Relaxed structures: Fm-3m Pd(111) on P41212 SiO2(101)

6 cells of Pd(111) on 1 of SiO2(101), with [1-21] along [010]; the film is strained by +3.8% and +2.3% in the plane and −2.6% along its normal. The learned potential PET-MAD placed the film on the substrate, for up to three pairs of terminations. DFT then relaxed up to 6 Å on each side of the interface, with the rest of the substrate held and the rest of the film rigid, and the same atoms of each slab alone.

The interface (O40Pd36Si20), relaxed in r2SCAN+rVV10:
96
Lattice="4.9536 0 0 0 8.4577 0 0 0 46.08" pbc="T T F"
O 3.907 5.023 7.028
Si 4.208 5.911 8.243
O 3.921 7.579 8.181
O 0.823 5.942 8.783
O 2.117 0.856 8.993
O 4.556 1.629 8.993
Si 1.109 2.041 9.1
Si 3.637 0.254 9.229
O 1.571 3.469 9.446
O 3.326 5.465 9.604
Si 1.78 5.123 9.737
O 3.789 8.297 10.771
O 1.321 5.317 11.262
Si 3.987 0.318 12.309
O 3.653 1.9 12.311
O 0.569 0.077 12.74
O 4.385 4.381 12.844
Si 0.964 4.868 12.751
O 1.908 3.646 13.217
Si 3.441 3.158 13.31
O 3.046 7.95 13.321
O 1.174 6.131 13.73
Si 1.513 7.708 13.755
O 3.779 2.687 14.816
O 1.302 8.242 15.261
Si 3.989 3.22 16.322
O 3.651 4.797 16.346
O 0.569 2.978 16.756
Si 0.964 7.77 16.766
O 4.385 7.282 16.859
O 1.908 6.547 17.232
O 3.046 2.393 17.336
Si 3.441 6.06 17.326
O 1.174 0.575 17.745
Si 1.513 2.152 17.77
O 3.779 5.588 18.831
O 1.302 2.685 19.276
Si 3.989 6.121 20.337
O 3.651 7.698 20.361
Si 0.964 2.213 20.781
O 0.569 5.88 20.771
O 4.385 1.726 20.875
O 1.908 0.991 21.247
Si 3.441 0.503 21.341
O 3.046 5.295 21.351
O 1.182 3.467 21.749
Si 1.508 5.041 21.791
O 3.843 0.117 22.84
O 1.235 5.475 23.316
Si 4.317 0.355 24.359
O 0.922 8.389 24.473
Si 1.145 4.851 24.815
O 4.082 1.863 24.866
O 2.157 3.612 25.008
O 4.607 4.384 25.195
O 3.425 7.79 25.237
Si 1.855 7.684 25.595
Si 3.592 3.193 25.689
O 1.53 6.105 25.77
O 1.583 8.412 27.012
Pd 3.251 2.931 27.951
Pd 0.719 1.601 28.164
Pd 0.71 4.283 28.185
Pd 3.184 5.657 28.237
Pd 3.316 0.087 28.297
Pd 0.678 6.996 28.363
Pd 4.792 2.87 30.339
Pd 4.867 0.094 30.41
Pd 2.348 1.504 30.369
Pd 2.336 4.258 30.371
Pd 4.827 5.668 30.415
Pd 2.397 7.111 30.445
Pd 3.969 4.269 32.544
Pd 1.501 0.058 32.576
Pd 3.971 1.467 32.555
Pd 1.488 2.873 32.55
Pd 1.503 5.684 32.572
Pd 3.996 7.1 32.576
Pd 3.117 0.043 34.725
Pd 0.64 1.452 34.725
Pd 3.117 2.862 34.725
Pd 0.64 4.272 34.725
Pd 3.117 5.681 34.725
Pd 0.64 7.091 34.725
Pd 4.761 0.042 36.885
Pd 2.284 1.451 36.885
Pd 4.761 2.861 36.885
Pd 2.284 4.271 36.885
Pd 4.761 5.68 36.885
Pd 2.284 7.09 36.885
Pd 1.453 0.044 39.071
Pd 3.93 1.453 39.071
Pd 1.453 2.863 39.071
Pd 3.93 4.273 39.071
Pd 1.453 5.682 39.071
Pd 3.93 7.092 39.071

The strained slab of Fm-3m Pd(111) alone (Pd36), relaxed in r2SCAN+rVV10:
36
Lattice="4.9536 0 0 0 8.4577 0 0 0 24" pbc="T T F"
Pd 3.2 0.062 6.575
Pd 0.723 1.471 6.575
Pd 3.195 2.881 6.575
Pd 0.715 4.29 6.574
Pd 3.192 5.7 6.574
Pd 0.721 7.109 6.573
Pd 4.827 0.057 8.762
Pd 2.347 1.466 8.763
Pd 4.821 2.876 8.763
Pd 2.342 4.287 8.762
Pd 4.821 5.697 8.761
Pd 2.348 7.106 8.761
Pd 1.503 0.053 10.92
Pd 3.978 1.462 10.92
Pd 1.5 2.873 10.919
Pd 3.977 4.283 10.919
Pd 1.501 5.693 10.919
Pd 3.979 7.101 10.92
Pd 3.139 0.05 13.081
Pd 0.662 1.46 13.081
Pd 3.139 2.869 13.081
Pd 0.662 4.279 13.081
Pd 3.139 5.688 13.081
Pd 0.662 7.098 13.081
Pd 4.784 0.049 15.241
Pd 2.307 1.458 15.241
Pd 4.784 2.868 15.241
Pd 2.307 4.278 15.241
Pd 4.784 5.687 15.241
Pd 2.307 7.097 15.241
Pd 1.475 0.051 17.427
Pd 3.952 1.46 17.427
Pd 1.475 2.87 17.427
Pd 3.952 4.28 17.427
Pd 1.475 5.689 17.427
Pd 3.952 7.099 17.427
